Relaxed structures from a DFT study of interstitial O near the interface of amorphous Al2O3 on amorphous InGa3Zn2O8

They can include metastable forms and reference structures, such as a clean host or a free molecule. Learned potentials proposed many of the starting structures, and made any amorphous part.

A periodic cell (Al104Ga60In20O317Zn40, charge -1, net moment 1 μB), relaxed in HSE06:
541
Lattice="11 11 0 -11 11 0 0 0 25.3497" pbc="T T T"
Al 6.701 8.203 0.047
O 7.934 9.508 0.062
Ga -2.662 3.958 0.227
O -3.116 9.37 0.242
Ga -2.598 14.958 0.225
O 0.296 20.916 0.237
O 5.397 6.902 0.286
O 0.325 9.895 0.315
In 2.45 3.767 0.359
In 2.5 14.938 0.428
Zn 3.561 11.791 0.6
O -5.407 7.214 0.68
Zn -3.407 11.313 0.736
Zn 7.427 11.329 0.749
Zn -7.424 11.633 0.674
Ga -1.4 20.152 0.815
Ga 3.26 7.124 0.965
Ga -1.395 9.091 0.957
Ga -5.573 16.038 0.958
Ga 5.533 16.266 0.956
Ga 3.453 18.364 0.957
O -2.117 5.532 1.133
O 3.682 16.493 1.096
O 3.573 5.291 1.181
O 1.436 7.679 1.183
O -5.26 14.114 1.198
O 5.789 14.218 1.191
O -2.046 16.463 1.223
O 1.527 18.723 1.154
In -0.087 6.168 1.261
In -0.029 17.23 1.289
O -2.063 2.897 1.605
O 3.41 10.16 1.619
O -2.029 13.829 1.569
O 0.257 0.983 1.726
Zn -0.119 2.864 1.695
O -7.785 10.084 1.735
O 0.375 12.006 1.74
O -8.062 13.24 1.68
O 2.978 13.341 1.683
Zn -0.089 13.873 1.663
Zn -9.643 9.646 1.922
Zn 1.607 9.634 1.898
O 6.864 8.098 2.055
O 8.881 10.63 2.105
O -1.978 10.541 2.175
O -4.713 11.335 2.192
O -1.157 18.879 2.182
O 6.049 11.374 2.347
O 0.778 15.453 2.314
O 0.653 4.476 2.38
O -1.139 7.814 2.364
O 3.834 7.68 2.632
Ga -4.973 13.067 2.644
Ga 6.042 13.202 2.649
O -7.103 7.808 2.747
O -5.045 16.573 2.701
O -5.038 5.549 2.79
Zn -2.728 6.433 2.788
Zn -2.75 17.611 2.758
O -3.787 8.025 3.066
Ga 4.459 10.446 3.055
Ga -0.631 11.361 3.149
Zn -2.407 14.803 3.15
Ga 5.535 7.4 3.213
Ga 10.2 11.417 3.171
Zn -2.252 3.682 3.326
Ga -5.418 7.324 3.338
Ga -7.189 9.882 3.441
In 7.541 9.704 3.463
In -3.717 10.011 3.487
Ga -8.179 13.026 3.472
Ga 2.858 13.074 3.471
O 0.512 9.844 3.578
O 0.244 20.837 3.574
O 0.724 17.723 3.786
O 0.956 6.745 3.861
O -3.68 13.477 3.874
O 7.279 13.507 3.945
O -6.354 13.562 3.862
O 4.65 13.665 3.872
Zn -6.197 15.659 3.927
Ga -0.243 8.117 3.964
Zn 4.738 15.687 3.968
Ga -0.572 19.084 4.046
Ga 1.273 4.851 4.075
O 5.549 9.465 4.143
O -8.156 11.354 4.13
O 3.186 11.376 4.066
Ga 1.196 15.83 4.064
O -1.017 1.971 4.23
O -2.385 16.309 4.23
Zn 2.593 18.182 4.157
O -2.317 5.281 4.316
Zn 2.8 7.204 4.259
O -0.943 12.778 4.315
O -5.619 9.74 4.366
O -2.436 19.168 4.457
O 1.78 2.992 4.587
O 1.76 13.944 4.596
O 3.007 16.293 4.62
O 3.113 5.252 4.689
O 8.716 10.789 4.913
O -8.1 8.889 4.98
Zn 1.916 10.249 5.011
Zn -9.494 10.305 5.036
O -2.412 10.683 4.965
O 5.334 7.17 5.069
O -5.825 7.224 5.159
Ga -2.687 12.554 5.158
Ga 8.285 12.562 5.232
O 2.976 8.722 5.354
Ga -5.575 13.479 5.582
Ga 5.478 13.496 5.579
O -5.109 15.261 5.61
O -0.902 8.085 5.65
O 5.885 15.304 5.653
O 0.52 4.741 5.81
O 0.507 15.7 5.816
Zn -0.286 2.94 5.857
Ga -6.453 8.83 5.935
Ga 4.739 8.811 5.9
Zn -0.291 13.881 5.864
O -4.382 12.178 6.046
O -0.307 19.212 5.968
O 6.625 12.178 6.093
In -3.199 16.042 6.139
In -3.199 5.019 6.211
Zn 4.816 5.926 6.412
In 8.966 9.283 6.443
O -2.247 2.903 6.508
In 2.443 3.952 6.524
O -2.259 13.897 6.455
In 2.435 14.911 6.514
Zn 4.799 16.934 6.471
Zn -0.244 6.365 6.605
O 0.777 10.34 6.596
In -1.854 9.618 6.707
O -10.258 10.523 6.716
O 4.013 13.459 6.717
Zn -0.137 17.29 6.748
O -6.995 13.431 6.771
O 4.712 10.414 6.909
O -6.486 10.431 6.96
O 7.039 9.062 7.131
O -3.861 9.225 7.27
Ga -4.716 10.833 7.293
O 0.994 2.556 7.436
Ga 6.498 10.828 7.449
O -1.84 16.825 7.42
O -1.828 5.793 7.466
O 0.97 13.518 7.453
O 1.297 7.055 7.564
Zn 1.6 11.682 7.637
Zn -9.197 11.774 7.568
O -4.655 16.974 7.636
Ga 0.79 19.84 7.617
O 3.663 5.118 7.741
O -4.669 6.027 7.674
O -6.742 8.034 7.739
Ga 0.966 8.808 7.684
O 3.609 16.12 7.727
O 4.328 7.997 7.765
O 1.262 18.075 7.788
O 8.539 11.212 7.967
O -2.032 11.327 8.041
Ga 4.445 12.948 8.423
In -2.922 13.232 8.445
O -0.789 8.958 8.468
Ga 3.965 9.771 8.537
Ga -6.519 12.926 8.479
In 8.032 13.249 8.487
O -0.963 20.08 8.498
Zn 2.914 6.762 8.685
Ga -7.144 9.76 8.65
O -4.84 12.153 8.651
O 6.107 12.227 8.704
Zn 2.903 17.751 8.748
In -4.788 7.849 8.78
In 6.227 7.789 8.776
O 3.18 11.716 8.812
O 2.173 9.434 8.893
O -8.95 9.456 8.853
O -7.806 11.732 8.922
Ga -5.523 15.825 8.936
Ga 5.48 15.853 8.97
O -3.853 4.024 9.117
O -3.849 14.98 9.092
Ga 0.375 2.708 9.206
Zn -2.174 5.144 9.232
Ga 0.398 13.738 9.239
Zn -2.213 16.172 9.193
O -1.339 3.235 9.498
O -1.327 14.235 9.503
O -5.545 9.685 9.643
O 5.572 9.726 9.554
Ga 9.56 10.823 9.569
O 4.489 14.325 9.634
O 0.167 0.863 9.661
Ga -1.339 10.938 9.749
O 0.31 11.882 9.72
O -6.485 14.303 9.669
O 1.625 3.929 9.832
O 1.637 14.961 9.849
O -6.128 6.326 9.946
Ga -1.433 7.933 9.865
O -3.146 18.258 9.943
Ga -1.437 18.933 9.893
O 4.929 6.286 9.965
O -3.16 7.341 9.956
Zn -9.219 10.933 10.225
O -0.85 6.267 10.308
Zn 1.975 10.989 10.274
O -0.824 17.264 10.269
Zn -4.675 11.23 10.532
Zn 6.327 11.273 10.542
O -2.749 11.992 10.53
O 8.258 11.974 10.494
O 2.24 6.89 10.688
Ga 3.091 3.335 10.831
Ga 3.107 14.356 10.837
O 2.291 17.889 10.789
O -1.175 9.479 10.979
O -1.207 20.465 10.997
In 0.788 5.41 11.143
In 0.791 16.433 11.167
O -8.108 9.841 11.323
O 2.99 9.816 11.369
O -8.559 12.756 11.528
O 2.476 12.76 11.525
In -1.844 2.546 11.625
In -1.861 13.595 11.634
Zn -3.197 6.32 11.722
Ga 4.395 6.374 11.735
Zn -3.191 17.317 11.741
Ga 4.338 17.421 11.731
Ga 2.225 8.297 11.929
O -0.022 3.534 11.961
O 3.561 4.657 12.046
O -5.651 12.028 12.034
O -0.018 14.548 11.97
Ga 2.21 19.329 11.997
O -2.757 4.46 12.134
O 5.353 12.032 12.06
O 3.57 15.671 12.053
O -2.771 15.467 12.154
O -4.967 6.929 12.373
O 6.051 6.927 12.396
Zn -7.352 11.222 12.428
Zn 3.685 11.198 12.511
Ga 1.105 1.547 12.833
Ga -1.149 9.079 12.823
O -0.687 12.12 12.829
Ga 1.101 12.56 12.804
Ga -1.161 20.094 12.831
O -0.68 1.113 12.861
O 3.505 7.465 13.012
O -2.519 7.841 12.954
O 0.639 8.308 12.99
O -2.512 18.83 12.975
O 0.622 19.317 13.029
O -7.48 7.525 13.057
O 0.644 5.628 13.264
O 0.626 16.637 13.286
Ga -4.805 12.853 13.403
Ga 6.209 12.866 13.414
Ga -4.288 8.239 13.518
Ga 6.73 8.238 13.538
O -8.997 11.086 13.548
O 1.991 11.094 13.532
O -2.96 13.109 13.602
O 8.052 13.109 13.602
Al 0.061 4.041 13.665
O -4.992 14.664 13.683
O 6.026 14.674 13.685
Al 0.062 15.043 13.685
Al -3.145 4.09 13.816
Zn 4.138 4.155 13.781
O -4.425 10.033 13.787
O 6.573 10.031 13.794
Al -3.163 15.082 13.834
Zn 4.164 15.175 13.778
O 1.297 2.864 14.083
O 1.302 13.856 14.071
Al 0.729 7.033 14.261
Al 0.714 18.037 14.294
O -1.26 10.023 14.404
O 9.716 10.023 14.419
O -1.429 4.029 14.601
Ga -1.537 11.948 14.567
Ga 9.469 11.951 14.587
O -1.441 15.022 14.605
O -3.47 5.602 14.792
Al 3.758 7.488 14.835
O -3.481 16.596 14.805
Al -7.241 7.507 14.884
O 4.234 5.705 15.048
O -5.187 7.615 15.107
O 5.795 7.61 15.103
O -7.611 9.308 15.139
O 3.385 9.292 15.1
O -5.461 12.361 15.118
O 5.545 12.366 15.122
O 4.237 16.712 15.053
Al -8.956 10.488 15.177
Al 2.037 10.481 15.152
O 2.109 6.773 15.271
O -0.644 7.278 15.303
Al -4.503 10.841 15.318
Al 6.504 10.846 15.32
O 2.104 17.768 15.284
O -0.653 18.275 15.343
O 3.328 3.433 15.513
O 3.332 14.429 15.5
Al -5.083 5.795 15.631
Al -5.092 16.785 15.64
Al -2.201 6.496 15.735
Al 1.478 13.508 15.844
Al -2.214 17.492 15.753
O -0.429 1.908 15.909
Al 1.481 2.523 15.858
Al 2.587 5.126 15.91
Al -1.005 8.994 15.898
O -2.903 11.372 15.9
O 8.096 11.38 15.914
O -0.43 12.9 15.885
Al 2.586 16.114 15.895
Al -1.021 19.999 15.911
O 0.71 9.66 16.043
O -2.673 8.225 16.102
O -8.673 11.976 16.067
O 2.33 11.959 16.055
O 0.89 15.269 16.128
O -2.697 19.223 16.099
O 0.692 20.676 16.054
O 0.898 4.284 16.151
Al -6.17 13.695 16.174
Al 4.835 13.706 16.17
Al -1.103 3.581 16.402
Al -1.111 14.565 16.4
O -5.218 9.806 16.528
O 5.776 9.812 16.522
O -5.128 15.12 16.493
O 5.875 15.13 16.489
Al -4.348 8.224 16.737
Al 6.626 8.217 16.735
Al 4.11 9.362 16.725
Al -6.886 9.373 16.77
O -1.935 5.189 16.932
O -1.95 16.174 16.943
O -2.823 2.877 16.955
O -6.9 7.652 17.006
O 4.125 7.657 17.029
O -2.823 13.866 16.964
O -4.228 6.381 17.173
O -4.245 17.377 17.181
Al -3.598 4.424 17.361
Al -3.609 15.405 17.376
Al -2.925 12.202 17.472
Al 8.07 12.22 17.478
O 2.729 5.324 17.65
O 2.712 16.307 17.634
O -8.058 10.209 17.657
O 2.969 10.198 17.651
O -6.595 12.947 17.673
O 4.405 12.949 17.665
O 1.636 2.54 17.828
Al 1.208 9.615 17.776
O 1.637 13.524 17.814
Al 1.187 20.632 17.79
Al -8.231 12.036 17.936
Al 2.777 12.024 17.925
O -0.693 9.108 18.132
Al 2.941 17.982 18.15
O -0.609 3.468 18.232
Al 1.271 4.352 18.245
Al 2.978 6.992 18.186
O 1.511 7.96 18.248
O -0.597 14.46 18.228
Al 1.253 15.345 18.233
O 1.483 18.961 18.227
O -0.722 20.121 18.15
O -4.356 11.626 18.332
O 6.639 11.625 18.337
O -4.062 8.538 18.469
O 6.93 8.544 18.458
O -1.522 11.81 18.478
O 9.443 11.814 18.512
Al 0.014 1.814 18.567
O 0.216 5.74 18.598
O -10.028 11.215 18.608
O 1.004 11.19 18.615
Al 0.035 12.803 18.57
O 0.203 16.744 18.575
Al -3.648 6.837 18.934
Al -3.662 17.84 18.931
Al -1.433 5.065 18.971
Al -0.141 7.441 18.972
Al -1.438 16.064 18.961
Al -0.164 18.444 18.953
O -3.395 4.787 19.083
O -1.905 6.87 19.103
O -3.411 15.787 19.098
O -1.921 17.867 19.085
Al -5.761 12.558 19.22
Al 5.237 12.571 19.213
Al -1.417 10.249 19.346
Al -4.517 10.068 19.396
Al 6.479 10.077 19.362
Al 9.532 10.244 19.373
O -6.187 9.37 19.623
O 4.865 9.347 19.734
O -7.493 11.934 19.677
O 3.511 11.935 19.673
O 3.562 6.832 19.826
O 3.55 17.82 19.777
O 1.944 15.264 20.037
O 1.977 4.261 20.054
O -4.951 6.442 20.079
O 6.072 6.467 20.125
O 6.06 13.917 20.139
O -2.918 10.087 20.212
O -4.963 13.935 20.16
O 0.555 1.903 20.279
O 8.027 10.032 20.255
O 0.573 12.878 20.28
Al 1.111 11.129 20.493
Al -9.943 11.156 20.489
Al 6.227 15.707 20.521
Al -6.003 7.841 20.611
O -8.829 9.743 20.572
O -5.159 11.474 20.618
O 5.804 11.478 20.629
Al -4.754 15.724 20.558
O -1.134 4.711 20.699
O 0.304 7.497 20.689
Al 5.013 7.836 20.718
O 2.262 9.736 20.652
Al -7.153 10.451 20.665
Al 3.928 10.508 20.709
O -1.135 15.709 20.686
O 0.269 18.503 20.672
Al 3.019 5.498 20.822
O -0.44 10.308 20.778
Al 3.011 16.495 20.788
O -0.493 21.346 20.799
Al 1.398 3.06 21.233
Al 1.391 14.061 21.225
O 4.436 15.598 21.37
O 4.469 4.659 21.452
Al 0.134 5.833 21.545
Al -4.327 12.824 21.483
Al 6.646 12.826 21.504
Al 0.124 16.844 21.535
Al 1.814 19.156 21.519
Al 1.851 8.133 21.574
O -4.652 8.611 21.556
O 6.321 8.537 21.787
O 1.891 6.238 21.946
O -7.313 8.242 21.858
Al -3.29 9.577 21.869
Al 7.681 9.556 21.937
O 1.891 17.265 21.911
O -3.734 4.889 22.026
O 3.718 8.134 21.994
O 8.323 13.343 21.998
O -2.664 13.368 21.995
Al -2.061 4.205 22.148
O -3.741 15.926 22.091
O 2.771 13.444 22.227
O -8.224 13.464 22.246
Al -2.044 15.257 22.166
O -9.895 11.395 22.278
O 1.11 11.38 22.283
O 0.505 3.989 22.402
O 0.516 15.011 22.399
O -6.997 10.939 22.462
O 4.045 10.921 22.537
Al -0.275 10.168 22.592
Al -0.286 21.178 22.602
O -1.814 9.06 22.708
Al -6.773 14.385 22.664
Al 4.199 14.404 22.658
O -1.179 17.053 22.747
O -1.814 20.05 22.723
O -1.114 6.049 22.79
O -3.796 11.099 22.828
O -5.294 13.434 22.844
O 7.179 11.101 22.864
O 5.7 13.49 22.851
O 0.897 8.817 23.05
Al -8.426 11.834 23.029
Al 2.581 11.826 23.025
O 0.919 19.839 23.016
Al -4.359 5.788 23.428
O -5.929 6.405 23.375
Al -1.68 7.487 23.549
Al -6.698 7.933 23.453
Al -5.531 10.816 23.494
Al -2.472 12.338 23.458
Al 8.509 12.349 23.487
O 5.066 6.352 23.572
Al 4.327 7.963 23.618
Al 5.496 10.763 23.604
Al -4.283 16.779 23.564
Al -1.698 18.481 23.572
O -1.701 3.797 23.946
O -0.965 11.462 23.876
O 10.03 11.493 23.868
O -1.668 14.802 23.948
O -3.356 7.13 24.019
Al 0.057 4.011 24.065
O -5.516 9.155 24.109
Al 0.098 14.976 24.073
O -3.329 18.118 24.215
O 5.479 9.145 24.349
O -6.878 14.487 24.423
O 4.073 14.468 24.421
O -8.024 8.047 24.607
O 2.907 7.959 24.658
O -8.852 11.614 24.686
O 2.148 11.579 24.671
O -4.333 4.606 24.814
Al 1.089 8.382 24.79
Al -5.217 13.545 24.755
Al 5.768 13.629 24.758
O -4.292 15.51 24.847
Al 1.142 19.387 24.754
O -5.853 11.842 24.886
O 5.229 11.88 24.941
O -3.42 12.862 24.858
O 7.574 12.927 24.884
O -0.618 18.711 24.94
O 0.941 5.165 25.033
O -0.69 7.729 24.999
O 0.942 16.173 25.027
O 0.548 2.625 25.072
Al -4.336 8.219 25.058
O 0.555 13.597 25.067
Al 0.432 0.77 25.219
Al 0.451 11.749 25.232
